Relaxed point defects in Cu4SiSnTe6 (P1)

Each is one defect in a periodic cell, named by the atoms that it adds and removes. Nearby atoms may have rearranged, and its site needn't be the most stable one. Unless it was free, the lattice is the bulk crystal's, which may come from another functional.

One Te vacancy (Cu16Si4Sn4Te23, charge -2), relaxed in r2SCAN+rVV10:
47
Lattice="8.5365 2.1049 -6.9399 -2.4694 8.4491 -6.9488 -1.2248 10.5905 6.9268" pbc="T T T"
Cu 6.351 9.048 -10.481
Sn 5.597 13.368 -9.699
Te 4.001 9.197 -9.512
Cu 7.72 2.664 -6.957
Cu 0.242 6.914 -6.954
Cu 3.929 8.943 -6.96
Cu 4.113 13.325 -7.025
Si 3.974 4.73 -6.875
Si 4.023 17.279 -6.891
Si 0.293 11.094 -6.791
Te 5.183 11.151 -6.365
Te 1.631 13.225 -6.258
Te 5.2 6.857 -6.124
Te 1.515 8.985 -6.06
Te 5.107 19.52 -6.142
Te 5.286 15.278 -5.933
Cu 4.967 2.412 -3.658
Cu 4.725 7.218 -3.72
Cu 1.503 13.015 -3.682
Cu 1.452 9.188 -3.507
Sn 1.373 4.835 -3.35
Sn 5.635 10.951 -3.397
Cu -2.161 15.275 -3.414
Cu 5.047 15.456 -3.399
Sn 1.372 17.504 -3.367
Te 2.843 11.122 -2.665
Te -0.816 13.218 -2.663
Te -0.939 9.018 -2.613
Te 6.455 13.546 -2.559
Te 2.69 15.107 -2.574
Te -1.275 17.482 -2.563
Te 2.784 2.507 -2.497
Te -1.236 4.864 -2.485
Te 2.602 7.141 -2.502
Te 6.657 8.042 -2.392
Cu 2.786 11.148 -0.113
Cu -0.906 13.116 -0.114
Cu -0.852 4.73 0.035
Cu 2.664 6.814 0.049
Si -0.844 8.949 -0.047
Te 3.931 8.984 0.719
Te 0.223 15.331 0.698
Te 0.361 11.071 0.792
Te 4.034 13.253 0.82
Te 0.307 2.653 0.986
Te 0.257 6.864 0.95
Cu 0.225 11.129 3.371

One Cu vacancy (Cu15Si4Sn4Te24, charge -1), relaxed in r2SCAN+rVV10:
47
Lattice="8.5365 2.1049 -6.9399 -2.4694 8.4491 -6.9488 -1.2248 10.5905 6.9268" pbc="T T T"
Cu 6.317 8.942 -10.424
Te 3.599 13.469 -9.579
Te 3.982 9.279 -9.516
Cu 3.909 13.234 -7.052
Cu 3.933 8.901 -6.985
Si 4.022 4.74 -6.902
Cu 0.268 6.865 -6.921
Cu 7.565 6.86 -6.907
Si 4.02 17.437 -6.863
Si 0.329 11.038 -6.827
Te 5.144 11.101 -6.246
Te 5.129 6.827 -6.085
Te 1.489 13.189 -6.111
Te 5.161 15.301 -6.069
Te 5.158 19.571 -6.07
Te 1.527 8.932 -6.041
Cu 1.42 13.136 -3.557
Cu 5.142 2.821 -3.472
Cu 1.583 8.945 -3.453
Cu 5.128 15.394 -3.516
Sn 5.175 11.165 -3.36
Sn 1.461 17.555 -3.362
Sn 1.481 4.847 -3.331
Sn -2.281 11.113 -3.274
Te 3.008 6.992 -2.62
Te -0.894 13.391 -2.583
Te 6.457 13.45 -2.566
Te 2.77 15.138 -2.603
Te 2.8 2.454 -2.509
Te -1.15 4.775 -2.509
Te -0.785 8.774 -2.534
Te 6.405 8.771 -2.501
Te 2.544 11.118 -2.544
Te -1.166 17.454 -2.536
Cu 2.68 6.794 -0.088
Cu 2.726 11.117 0.003
Cu -0.971 13.14 -0.04
Cu 6.344 13.152 -0.028
Si -0.847 8.936 0.082
Te 3.939 8.96 0.726
Te 0.266 15.299 0.716
Te 0.269 2.609 0.779
Te 0.293 11.09 0.843
Te 0.301 6.83 0.909
Te 3.936 13.216 0.88
Cu 0.243 11.058 3.414
Cu 0.216 6.906 3.483

One Si vacancy (Cu16Si3Sn4Te24, charge -4), loosely relaxed in r2SCAN+rVV10:
47
Lattice="8.5365 2.1049 -6.9399 -2.4694 8.4491 -6.9488 -1.2248 10.5905 6.9268" pbc="T T T"
Cu 6.336 8.925 -10.472
Te 4 9.2 -9.522
Te 3.661 13.211 -9.425
Cu 7.603 2.668 -6.9
Cu 7.64 6.743 -6.883
Cu 0.356 6.907 -6.933
Cu 3.802 8.888 -6.95
Cu 3.833 13.329 -6.859
Si 4.046 4.763 -6.829
Si 4.013 17.455 -6.832
Te 5.049 11.112 -6.252
Te 1.397 9.068 -6.177
Te 5.199 6.908 -6.084
Te 1.452 13.186 -6.062
Te 5.2 19.59 -6.123
Te 5.195 15.349 -6.028
Cu 1.475 8.975 -3.655
Cu 1.424 13.185 -3.554
Cu 5.028 2.678 -3.479
Cu 5.09 6.826 -3.514
Sn -2.332 11.127 -3.549
Cu 5.152 15.385 -3.459
Sn 1.581 4.665 -3.383
Sn 5.075 11.172 -3.386
Sn 1.46 17.502 -3.363
Te 2.744 7.053 -2.572
Te -0.865 8.84 -2.557
Te 2.448 11.084 -2.563
Te -0.939 13.34 -2.589
Te 6.47 13.4 -2.554
Te -1.182 17.46 -2.582
Te -1.078 4.786 -2.522
Te 6.472 8.813 -2.52
Te 2.798 15.114 -2.518
Te 2.775 2.438 -2.346
Cu 2.808 6.81 0.001
Cu 2.695 11.163 -0.034
Cu -0.968 13.138 -0.047
Si -0.917 8.917 0.075
Te 0.276 15.312 0.65
Te 0.486 2.587 0.705
Te 3.915 9.039 0.711
Te 0.337 6.813 0.835
Te 0.262 11.076 0.838
Te 3.953 13.217 0.883
Cu 0.284 6.896 3.393
Cu 0.289 11.149 3.407

One Sn vacancy (Cu16Si4Sn3Te24, charge -4), loosely relaxed in r2SCAN+rVV10:
47
Lattice="8.5365 2.1049 -6.9399 -2.4694 8.4491 -6.9488 -1.2248 10.5905 6.9268" pbc="T T T"
Cu 6.376 9.063 -10.369
Te 4.201 13.18 -9.645
Te 3.974 9.254 -9.514
Cu 3.911 13.195 -7.13
Cu 3.878 8.926 -6.957
Cu 7.658 2.689 -6.915
Si 4.015 4.707 -6.86
Cu 0.26 6.862 -6.914
Si 0.211 11.064 -6.882
Si 4.016 17.398 -6.861
Te 5.149 11.09 -6.189
Te 1.504 13.184 -6.179
Te 5.161 6.852 -6.085
Te 5.142 15.258 -6.058
Te 5.127 19.571 -6.067
Te 1.466 8.977 -6.039
Cu 1.278 13.209 -3.595
Cu 5.173 6.607 -3.458
Cu -2.089 15.319 -3.462
Cu 5.129 15.396 -3.503
Cu 5.198 2.856 -3.449
Sn 1.463 4.85 -3.355
Cu 1.341 9.01 -3.446
Sn 5.122 11.098 -3.305
Sn 1.473 17.501 -3.304
Te -1.049 13.175 -2.668
Te 2.848 2.483 -2.579
Te 2.82 7.115 -2.604
Te -1.058 9.12 -2.574
Te 2.433 11.16 -2.594
Te 6.463 13.428 -2.551
Te -1.172 4.817 -2.514
Te 6.526 8.702 -2.53
Te 2.793 15.055 -2.54
Te -1.187 17.492 -2.538
Cu -1.005 13.114 -0.151
Cu 2.689 6.818 -0.059
Si -0.863 8.911 -0.07
Cu -0.893 4.68 0.034
Cu 2.686 11.163 -0.042
Te 3.932 9.008 0.727
Te 0.224 15.254 0.685
Te 0.254 11.065 0.825
Te 0.287 6.843 0.9
Te 3.976 13.216 0.89
Te 0.354 2.637 0.995
Cu 0.244 11.1 3.384

One interstitial Te atom (Cu16Si4Sn4Te25, charge -2), loosely relaxed in r2SCAN+rVV10:
49
Lattice="8.5365 2.1049 -6.9399 -2.4694 8.4491 -6.9488 -1.2248 10.5905 6.9268" pbc="T T T"
Cu 6.078 9.139 -10.662
Cu 2.955 11.229 -10.346
Te 3.895 9.089 -9.453
Te 3.932 13.269 -9.373
Cu 7.567 6.913 -6.928
Cu 3.877 8.806 -6.936
Si 3.836 17.357 -6.94
Si 0.285 11.064 -6.838
Cu 3.873 13.194 -6.812
Te 5.041 10.992 -6.211
Te 5.029 19.535 -6.249
Te 5.124 6.75 -6.077
Te 1.457 8.925 -6.084
Te 1.421 13.189 -6.012
Te 5.041 15.342 -5.967
Sn 7.018 11.512 -3.912
Cu 1.417 8.79 -3.579
Cu 5.085 6.621 -3.531
Cu 1.174 13.057 -3.48
Cu 5.115 15.706 -3.467
Sn -2.012 11.414 -3.391
Sn 1.376 4.809 -3.263
Sn 1.69 17.168 -3.286
Te -0.957 8.836 -2.667
Te -1.022 17.575 -2.562
Te 3.075 2.637 -2.488
Te -1.295 5.148 -2.524
Te 2.803 6.995 -2.525
Te 6.117 8.773 -2.505
Te -1.023 13.798 -2.485
Te 3.058 14.607 -2.485
Te 2.023 10.913 -2.411
Te 4.591 12.01 -2.346
Cu 6.04 12.93 -0.302
Si -1.077 8.946 -0.074
Cu 2.639 6.791 0.019
Cu -1.116 13.281 0.015
Cu -1.034 17.45 -0.014
Cu 2.5 11.065 0.117
Si 2.781 15.169 0.104
Te 0.193 2.603 0.718
Te 3.829 8.967 0.795
Te 0.052 11.147 0.835
Te 0.223 15.35 0.793
Te 0.209 6.922 0.882
Te 3.85 13.097 1.073
Cu -0.027 7.195 3.485
Cu 0.485 11.294 3.476
Te -1.644 12.135 4.585

One interstitial Si atom (Cu16Si5Sn4Te24, charge +2), relaxed in r2SCAN+rVV10:
49
Lattice="8.5365 2.1049 -6.9399 -2.4694 8.4491 -6.9488 -1.2248 10.5905 6.9268" pbc="T T T"
Cu 6.287 8.964 -10.441
Te 3.701 13.27 -9.564
Te 3.985 9.198 -9.437
Cu 3.952 13.299 -7.044
Cu 3.874 8.944 -6.867
Si 0.319 11.16 -6.887
Si 4.019 17.422 -6.792
Te 5.205 11.19 -6.3
Te 5.208 6.793 -6.179
Te 1.361 8.916 -6.139
Te 1.566 13.229 -6.109
Te 5.145 19.58 -6.065
Te 5.168 15.303 -6.044
Si 3.744 8.759 -4.45
Cu 5.061 6.919 -3.562
Cu 1.436 13.185 -3.558
Cu 5.171 2.685 -3.508
Cu 1.534 9.019 -3.528
Cu 5.136 15.383 -3.507
Sn 1.407 4.719 -3.401
Sn -2.186 11.2 -3.387
Sn 5.135 11.167 -3.384
Sn 1.447 17.504 -3.318
Te -0.847 8.813 -2.57
Te 6.459 13.441 -2.575
Te -0.872 13.46 -2.591
Te 2.806 15.13 -2.553
Te -1.195 17.493 -2.563
Te 2.848 2.439 -2.542
Te -1.195 4.798 -2.54
Te 6.515 8.83 -2.451
Te 2.484 11.17 -2.501
Te 2.732 6.971 -2.432
Cu -1.006 13.14 -0.07
Cu 6.368 13.147 -0.054
Cu -1.022 17.347 -0.054
Cu -0.867 4.781 -0.031
Si -0.806 8.991 0.048
Cu 2.716 11.115 0.026
Si 2.773 15.222 0.05
Cu 2.714 6.837 0.16
Te 0.276 2.618 0.711
Te 0.243 15.28 0.692
Te 3.96 9.002 0.772
Te 0.299 11.138 0.83
Te 0.285 6.857 0.898
Te 3.984 13.168 0.875
Cu 0.269 6.946 3.436
Cu 0.232 11.095 3.381

One interstitial Si atom (Cu16Si5Sn4Te24, charge +1, atomic moments summing to 0.7 μB), relaxed in r2SCAN+rVV10:
49
Lattice="8.5365 2.1049 -6.9399 -2.4694 8.4491 -6.9488 -1.2248 10.5905 6.9268" pbc="T T T"
Cu 6.293 8.98 -10.424
Te 3.673 13.3 -9.613
Te 3.982 9.19 -9.437
Cu 3.925 13.37 -7.105
Cu 3.915 8.993 -6.856
Si 0.319 11.142 -6.9
Si 4.048 17.399 -6.749
Te 5.228 11.265 -6.464
Te 5.197 6.809 -6.174
Te 1.396 8.93 -6.155
Te 1.561 13.219 -6.115
Te 5.186 15.281 -5.998
Te 5.152 19.582 -6.044
Si 3.815 8.856 -4.423
Cu 5.065 6.983 -3.566
Cu 1.586 9.051 -3.558
Cu 1.429 13.161 -3.563
Cu 5.162 2.682 -3.49
Sn 5.108 11.126 -3.453
Cu 5.138 15.347 -3.471
Sn 1.385 4.699 -3.37
Sn -2.194 11.186 -3.387
Sn 1.447 17.494 -3.317
Te -0.804 8.812 -2.615
Te 6.445 13.393 -2.56
Te -0.883 13.452 -2.598
Te -1.192 17.466 -2.553
Te 2.837 2.402 -2.534
Te -1.232 4.788 -2.53
Te 2.722 6.962 -2.468
Te 2.796 15.111 -2.544
Te 6.525 8.827 -2.357
Te 2.463 11.171 -2.438
Cu -1.002 13.128 -0.075
Cu -0.873 4.786 -0.028
Si -0.814 9 -0.008
Cu 6.363 13.139 -0.041
Cu -1.018 17.363 -0.037
Cu 2.707 6.822 0.115
Cu 2.724 11.105 0.082
Si 2.765 15.228 0.061
Te 0.271 2.619 0.705
Te 0.239 15.277 0.705
Te 3.968 8.975 0.777
Te 0.291 11.124 0.845
Te 0.279 6.871 0.89
Te 3.983 13.176 0.892
Cu 0.247 6.937 3.436
Cu 0.21 11.054 3.39

One interstitial Sn atom (Cu16Si4Sn5Te24, charge +2), relaxed in r2SCAN+rVV10:
49
Lattice="8.5365 2.1049 -6.9399 -2.4694 8.4491 -6.9488 -1.2248 10.5905 6.9268" pbc="T T T"
Cu 6.298 8.952 -10.494
Te 3.981 9.187 -9.546
Te 3.738 13.2 -9.519
Cu 3.858 8.916 -7.05
Cu 3.938 13.294 -7.006
Si 0.316 11.151 -6.893
Si 4.014 17.42 -6.778
Te 5.227 11.222 -6.262
Te 5.206 6.741 -6.208
Te 1.317 8.916 -6.151
Te 1.551 13.212 -6.094
Te 5.148 19.592 -6.099
Te 5.171 15.302 -6.043
Sn 3.816 8.866 -4.436
Cu 5.169 2.691 -3.555
Cu 1.423 13.171 -3.554
Cu 5.112 6.78 -3.504
Cu 1.404 9.02 -3.45
Cu 5.122 15.411 -3.514
Sn 1.395 4.709 -3.408
Sn -2.173 11.205 -3.369
Sn 1.432 17.483 -3.353
Sn 5.212 11.304 -3.28
Te -0.873 13.464 -2.578
Te 6.532 13.562 -2.55
Te 2.797 15.119 -2.58
Te -1.196 17.482 -2.576
Te 2.868 2.455 -2.549
Te -1.202 4.815 -2.543
Te -0.913 8.805 -2.53
Te 2.495 11.182 -2.482
Te 2.709 6.925 -2.414
Te 6.515 8.837 -2.422
Cu -1 13.137 -0.059
Cu -1.022 17.336 -0.074
Cu -0.874 4.785 -0.037
Cu 2.724 11.1 0.04
Cu 6.388 13.184 -0.049
Si 2.766 15.204 0.021
Si -0.805 9 0.075
Cu 2.685 6.8 0.159
Te 0.283 2.65 0.735
Te 3.942 8.967 0.748
Te 0.243 15.279 0.688
Te 0.31 11.145 0.838
Te 3.995 13.164 0.846
Te 0.266 6.852 0.912
Cu 0.254 6.937 3.443
Cu 0.271 11.103 3.383

One interstitial Sn atom (Cu16Si4Sn5Te24, charge +1, atomic moments summing to 0.7 μB), relaxed in r2SCAN+rVV10:
49
Lattice="8.5365 2.1049 -6.9399 -2.4694 8.4491 -6.9488 -1.2248 10.5905 6.9268" pbc="T T T"
Cu 6.283 9.002 -10.484
Te 3.951 9.14 -9.56
Te 3.74 13.251 -9.575
Cu 3.852 8.866 -7.062
Cu 3.885 13.361 -7.062
Si 0.318 11.121 -6.897
Si 4.014 17.368 -6.74
Te 5.155 11.211 -6.541
Te 5.189 6.729 -6.212
Te 1.347 8.899 -6.156
Te 1.528 13.196 -6.093
Te 5.139 19.56 -6.084
Te 5.177 15.266 -5.987
Sn 3.905 9.01 -4.427
Cu 1.447 13.111 -3.551
Cu 5.215 2.697 -3.549
Cu 5.077 6.822 -3.532
Cu 1.455 9.048 -3.493
Cu 5.122 15.451 -3.467
Sn 1.392 4.719 -3.383
Sn 5.373 11.391 -3.394
Sn 1.391 17.437 -3.363
Sn -2.144 11.246 -3.34
Te 2.909 2.468 -2.554
Te -0.864 8.827 -2.58
Te -0.844 13.491 -2.571
Te 2.796 15.09 -2.577
Te -1.234 17.484 -2.56
Te -1.213 4.873 -2.526
Te 2.592 11.162 -2.468
Te 2.707 6.951 -2.441
Te 6.583 13.672 -2.444
Te 6.482 8.802 -2.33
Cu -1.007 13.119 -0.059
Cu -1.022 17.322 -0.056
Cu -0.876 4.773 -0.023
Si -0.864 8.972 0.025
Cu 6.369 13.166 0.027
Si 2.76 15.187 0.026
Cu 2.645 6.771 0.133
Cu 2.701 11.047 0.073
Te 0.241 15.258 0.709
Te 0.286 2.642 0.767
Te 3.931 8.917 0.756
Te 0.273 11.101 0.837
Te 0.231 6.855 0.938
Te 3.963 13.129 0.854
Cu 0.273 11.125 3.393
Cu 0.204 6.928 3.481

Te in place of one Cu atom (Cu15Si4Sn4Te25, charge +1), loosely relaxed in r2SCAN+rVV10:
48
Lattice="8.5365 2.1049 -6.9399 -2.4694 8.4491 -6.9488 -1.2248 10.5905 6.9268" pbc="T T T"
Cu 6.35 8.987 -10.49
Te 4.05 9.242 -9.502
Te 3.719 13.256 -9.513
Cu 7.456 6.685 -7.033
Cu 3.914 8.945 -6.98
Cu 3.908 13.287 -6.994
Si 0.319 10.923 -6.874
Si 3.922 4.669 -6.843
Si 4.042 17.502 -6.804
Te 5.078 11.143 -6.239
Te 5.088 6.822 -6.149
Te 1.528 8.874 -6.059
Te 5.14 15.321 -6.078
Te 5.229 19.622 -6.11
Te 1.588 12.955 -5.941
Cu 5.329 6.899 -3.609
Cu 1.433 9.216 -3.554
Cu 5.17 2.703 -3.511
Cu 5.157 15.389 -3.548
Sn -2.175 11.195 -3.363
Sn 5.149 11.213 -3.356
Cu 1.461 13.248 -3.399
Cu -2.123 15.451 -3.39
Sn 1.52 17.571 -3.406
Sn 1.523 4.86 -3.233
Te 2.932 7.263 -2.979
Te -1.164 4.805 -2.587
Te 6.482 13.473 -2.58
Te 2.856 2.439 -2.529
Te -0.836 8.825 -2.527
Te 6.53 8.884 -2.462
Te 2.53 11.189 -2.476
Te -0.868 13.459 -2.526
Te 2.832 15.215 -2.538
Te -1.077 17.53 -2.527
Te 2.189 6.201 -0.37
Cu 6.335 13.134 -0.06
Cu -0.997 13.083 -0.015
Cu -0.895 17.373 0.007
Si -0.935 9.012 0.09
Cu 2.769 11.115 0.066
Te 0.254 2.573 0.73
Te 4.038 9.005 0.727
Te 0.329 11.077 0.844
Te 0.211 15.216 0.772
Te 3.955 13.206 0.882
Te -0.313 6.76 1.131
Cu 0.257 11.076 3.398

Cu in place of one Te atom (Cu17Si4Sn4Te23, charge +1), relaxed in r2SCAN+rVV10:
48
Lattice="8.5365 2.1049 -6.9399 -2.4694 8.4491 -6.9488 -1.2248 10.5905 6.9268" pbc="T T T"
Cu 6.153 8.909 -10.346
Te 3.742 9.223 -9.489
Te 3.769 13.209 -9.487
Cu 1.572 8.811 -7.709
Cu 4.128 8.854 -7.058
Si 4.032 4.724 -6.868
Si 0.546 10.738 -6.906
Cu 3.92 13.255 -6.946
Si 4.004 17.409 -6.836
Te 5.088 11.088 -6.202
Te 1.494 13.087 -6.197
Te 5.262 6.823 -6.101
Te 5.172 15.302 -6.038
Te 5.08 19.597 -5.995
Cu 1.41 13.211 -3.655
Cu 5.043 2.804 -3.56
Cu 5.227 6.818 -3.545
Cu 5.163 15.402 -3.49
Sn 1.4 4.92 -3.375
Sn -2.172 11.213 -3.444
Sn 1.448 17.413 -3.436
Sn 5.09 11.131 -3.333
Cu 1.426 8.992 -2.991
Te 2.705 2.571 -2.608
Te 2.895 7.075 -2.623
Te 2.438 11.179 -2.576
Te -0.862 13.48 -2.591
Te 2.824 15.103 -2.567
Te -1.178 4.806 -2.468
Te -0.977 8.789 -2.526
Te 6.512 8.812 -2.511
Te 6.419 13.407 -2.545
Te -1.165 17.682 -2.509
Cu 2.721 6.718 -0.091
Cu -1.001 13.189 -0.069
Cu -0.782 4.779 0.047
Cu 2.687 11.108 -0.019
Cu 6.353 13.204 0.001
Cu -1.099 17.355 -0.03
Si -0.897 8.952 0.104
Te 0.427 2.575 0.685
Te 3.925 8.934 0.662
Te 0.262 15.353 0.702
Te 0.248 11.121 0.799
Te 3.935 13.193 0.848
Te 0.362 6.896 0.943
Cu 0.149 11.194 3.326
Cu 0.304 7.033 3.5

Cu in place of one Te atom (Cu17Si4Sn4Te23, charge -3), relaxed in r2SCAN+rVV10:
48
Lattice="8.5365 2.1049 -6.9399 -2.4694 8.4491 -6.9488 -1.2248 10.5905 6.9268" pbc="T T T"
Cu 6.416 9.169 -10.329
Te 3.564 13.408 -9.453
Te 4.176 9.531 -9.122
Cu 7.567 6.969 -6.923
Cu 3.781 13.224 -6.91
Si 3.899 17.395 -6.883
Cu 7.52 2.6 -6.839
Cu 3.696 8.692 -6.682
Si 0.258 10.726 -6.668
Cu 1.367 8.8 -6.563
Te 4.985 10.975 -6.427
Te 5.156 6.714 -6.07
Te 1.339 13.078 -6.111
Te 5.07 15.279 -5.996
Te 5.11 19.568 -6.026
Cu 2.588 9.109 -4.532
Cu 4.977 7.022 -3.491
Sn 5.312 11.412 -3.532
Cu 1.365 13.002 -3.542
Cu 5.17 2.744 -3.407
Cu 5.036 15.41 -3.41
Sn 1.9 17.669 -3.41
Sn 1.447 4.75 -3.26
Sn -2.311 11.197 -3.296
Te 2.547 7.205 -2.699
Te 2.66 10.972 -2.735
Te -0.593 8.984 -2.611
Te -1.226 4.865 -2.517
Te 6.483 8.948 -2.53
Te -0.918 13.449 -2.54
Te -0.876 17.603 -2.538
Te 2.832 2.446 -2.427
Te 6.563 13.6 -2.425
Te 2.698 14.972 -2.441
Cu 2.554 6.639 -0.168
Cu 2.678 10.96 -0.121
Cu -1.07 17.233 -0.066
Si -0.944 9.002 -0.007
Cu -1.07 13.119 0.003
Si 2.771 15.15 0.118
Te 3.865 8.787 0.591
Te 0.13 2.703 0.818
Te 0.272 11.099 0.841
Te 0.235 15.234 0.798
Te 0.233 6.93 0.94
Te 3.89 13.019 0.964
Cu 0.291 11.106 3.411
Cu 0.347 7.073 3.524

Cu in place of one Si atom (Cu17Si3Sn4Te24, charge -3), loosely relaxed in r2SCAN+rVV10:
48
Lattice="8.5365 2.1049 -6.9399 -2.4694 8.4491 -6.9488 -1.2248 10.5905 6.9268" pbc="T T T"
Cu 6.32 8.93 -10.484
Te 3.998 9.208 -9.513
Te 3.69 13.217 -9.43
Cu 3.831 8.912 -6.955
Cu 7.606 6.835 -6.903
Cu 0.326 6.884 -6.943
Cu 0.335 11.109 -6.862
Cu 3.884 13.294 -6.875
Si 4.036 4.752 -6.83
Si 4.01 17.445 -6.844
Te 5.074 11.096 -6.242
Te 5.175 6.904 -6.085
Te 1.455 8.971 -6.072
Te 5.185 19.586 -6.129
Te 1.496 13.224 -6.046
Te 5.184 15.343 -6.03
Cu 1.489 8.973 -3.551
Cu 5.099 2.7 -3.509
Cu 5.099 6.818 -3.52
Sn -2.28 11.135 -3.507
Cu 1.438 13.183 -3.525
Cu 5.155 15.394 -3.467
Sn 1.545 4.722 -3.383
Sn 5.083 11.168 -3.377
Sn 1.461 17.513 -3.341
Te -0.865 8.82 -2.559
Te -0.924 13.372 -2.594
Te 6.468 13.405 -2.575
Te -1.177 17.475 -2.573
Te 2.801 2.431 -2.491
Te -1.096 4.8 -2.527
Te 2.774 7.036 -2.536
Te 6.464 8.811 -2.53
Te 2.461 11.094 -2.537
Te 2.81 15.134 -2.513
Cu -0.983 13.133 -0.057
Cu 2.767 6.812 0.022
Cu 2.704 11.131 -0.008
Cu 6.348 13.198 -0.016
Si -0.909 8.921 0.066
Te 0.326 2.607 0.696
Te 3.929 9.013 0.738
Te 0.264 15.3 0.665
Te 0.26 11.072 0.812
Te 0.324 6.831 0.863
Te 3.946 13.204 0.865
Cu 0.276 6.918 3.416
Cu 0.259 11.108 3.375

Cu in place of one Si atom (Cu17Si3Sn4Te24, charge -2, atomic moments summing to 0.8 μB), relaxed in r2SCAN+rVV10:
48
Lattice="8.5365 2.1049 -6.9399 -2.4694 8.4491 -6.9488 -1.2248 10.5905 6.9268" pbc="T T T"
Cu 6.331 8.934 -10.481
Te 4.007 9.207 -9.512
Te 3.686 13.21 -9.441
Cu 3.838 8.922 -6.96
Cu 7.601 6.842 -6.904
Cu 0.317 6.874 -6.919
Cu 0.341 11.097 -6.861
Cu 3.867 13.292 -6.884
Si 4.03 4.743 -6.834
Si 4.006 17.437 -6.844
Te 5.071 11.099 -6.234
Te 5.167 6.898 -6.092
Te 1.464 8.97 -6.079
Te 1.484 13.225 -6.064
Te 5.176 19.589 -6.127
Te 5.184 15.328 -6.041
Cu 5.1 2.685 -3.514
Cu 5.102 6.813 -3.527
Cu 1.49 8.962 -3.549
Sn -2.275 11.135 -3.496
Cu 1.431 13.189 -3.537
Cu 5.149 15.391 -3.479
Sn 1.539 4.715 -3.37
Sn 5.099 11.171 -3.37
Sn 1.462 17.514 -3.351
Te 2.457 11.101 -2.57
Te -0.916 13.377 -2.589
Te 6.473 13.42 -2.569
Te 2.814 2.429 -2.486
Te -1.106 4.795 -2.526
Te 2.781 7.035 -2.54
Te -0.859 8.822 -2.544
Te 6.465 8.802 -2.531
Te 2.804 15.13 -2.53
Te -1.175 17.485 -2.548
Cu -0.979 13.134 -0.053
Cu 2.77 6.822 0.019
Cu 2.689 11.148 -0.033
Cu 6.349 13.205 -0.015
Si -0.905 8.922 0.087
Te 0.325 2.616 0.698
Te 3.919 9.029 0.721
Te 0.261 15.295 0.683
Te 0.266 11.082 0.826
Te 0.331 6.827 0.875
Te 3.949 13.196 0.86
Cu 0.276 6.924 3.432
Cu 0.264 11.103 3.385

Cu in place of one Sn atom (Cu17Si4Sn3Te24, charge -3), relaxed in r2SCAN+rVV10:
48
Lattice="8.5365 2.1049 -6.9399 -2.4694 8.4491 -6.9488 -1.2248 10.5905 6.9268" pbc="T T T"
Cu 6.356 8.999 -10.416
Te 4.006 13.185 -9.578
Te 3.993 9.221 -9.521
Cu 3.879 8.915 -6.972
Cu 3.904 13.199 -7.046
Cu 7.609 2.633 -6.922
Cu 0.261 6.867 -6.917
Si 4.011 17.395 -6.87
Si 4.016 4.72 -6.839
Si 0.232 11.066 -6.85
Te 5.139 11.08 -6.212
Te 5.175 6.865 -6.088
Te 1.488 13.193 -6.137
Te 5.136 15.264 -6.052
Te 5.13 19.561 -6.085
Te 1.476 8.973 -6.037
Cu 1.35 13.226 -3.559
Cu 5.163 2.766 -3.467
Cu 5.169 6.71 -3.492
Cu 1.41 9.032 -3.459
Cu -2.108 15.346 -3.508
Cu 5.137 15.387 -3.501
Cu -2.124 11.149 -3.417
Sn 1.485 4.848 -3.342
Sn 5.124 11.103 -3.33
Sn 1.461 17.507 -3.33
Te 2.83 7.117 -2.586
Te -0.991 9.005 -2.604
Te 2.456 11.17 -2.578
Te -0.981 13.262 -2.632
Te 6.443 13.413 -2.551
Te 2.82 2.465 -2.549
Te -1.15 4.798 -2.524
Te 6.541 8.735 -2.543
Te 2.804 15.116 -2.526
Te -1.182 17.492 -2.542
Cu 2.681 6.807 -0.05
Si -0.875 8.939 -0.052
Cu -1.015 13.133 -0.102
Cu -0.9 4.705 0.019
Cu 2.694 11.144 -0.032
Te 3.929 8.989 0.721
Te 0.235 15.28 0.707
Te 0.257 11.082 0.818
Te 0.298 2.617 0.934
Te 0.276 6.851 0.876
Te 3.953 13.204 0.89
Cu 0.22 11.087 3.382

Cu in place of one Sn atom (Cu17Si4Sn3Te24, charge -2, atomic moments summing to 0.8 μB), relaxed in r2SCAN+rVV10:
48
Lattice="8.5365 2.1049 -6.9399 -2.4694 8.4491 -6.9488 -1.2248 10.5905 6.9268" pbc="T T T"
Cu 6.36 8.995 -10.413
Te 3.99 13.195 -9.583
Te 3.997 9.217 -9.52
Cu 3.887 8.919 -6.973
Cu 3.904 13.203 -7.043
Cu 7.609 2.635 -6.916
Cu 0.261 6.876 -6.925
Si 4.008 17.4 -6.864
Si 4.016 4.717 -6.844
Si 0.239 11.07 -6.835
Te 5.136 11.085 -6.205
Te 5.171 6.865 -6.085
Te 1.494 13.202 -6.134
Te 5.152 15.261 -6.068
Te 5.138 19.566 -6.079
Te 1.485 8.971 -6.038
Cu 1.353 13.225 -3.556
Cu 5.153 2.759 -3.455
Cu 5.168 6.724 -3.491
Cu 1.411 9.025 -3.461
Cu -2.106 15.331 -3.507
Cu 5.143 15.372 -3.508
Cu -2.151 11.136 -3.42
Sn 1.473 4.838 -3.349
Sn 5.124 11.112 -3.327
Sn 1.464 17.509 -3.339
Te 2.823 7.106 -2.592
Te -0.987 9.004 -2.597
Te 2.457 11.166 -2.575
Te -0.982 13.248 -2.65
Te -1.178 17.481 -2.55
Te 2.815 2.466 -2.531
Te -1.162 4.791 -2.527
Te 6.535 8.745 -2.54
Te 6.459 13.418 -2.543
Te 2.803 15.12 -2.539
Cu 2.676 6.805 -0.055
Cu -1.003 13.135 -0.11
Cu -0.911 4.71 0.016
Si -0.879 8.944 -0.041
Cu 2.701 11.146 -0.028
Te 3.917 8.983 0.719
Te 0.231 15.285 0.692
Te 0.263 11.091 0.821
Te 0.29 2.634 0.937
Te 0.276 6.848 0.872
Te 3.963 13.204 0.902
Cu 0.232 11.083 3.386
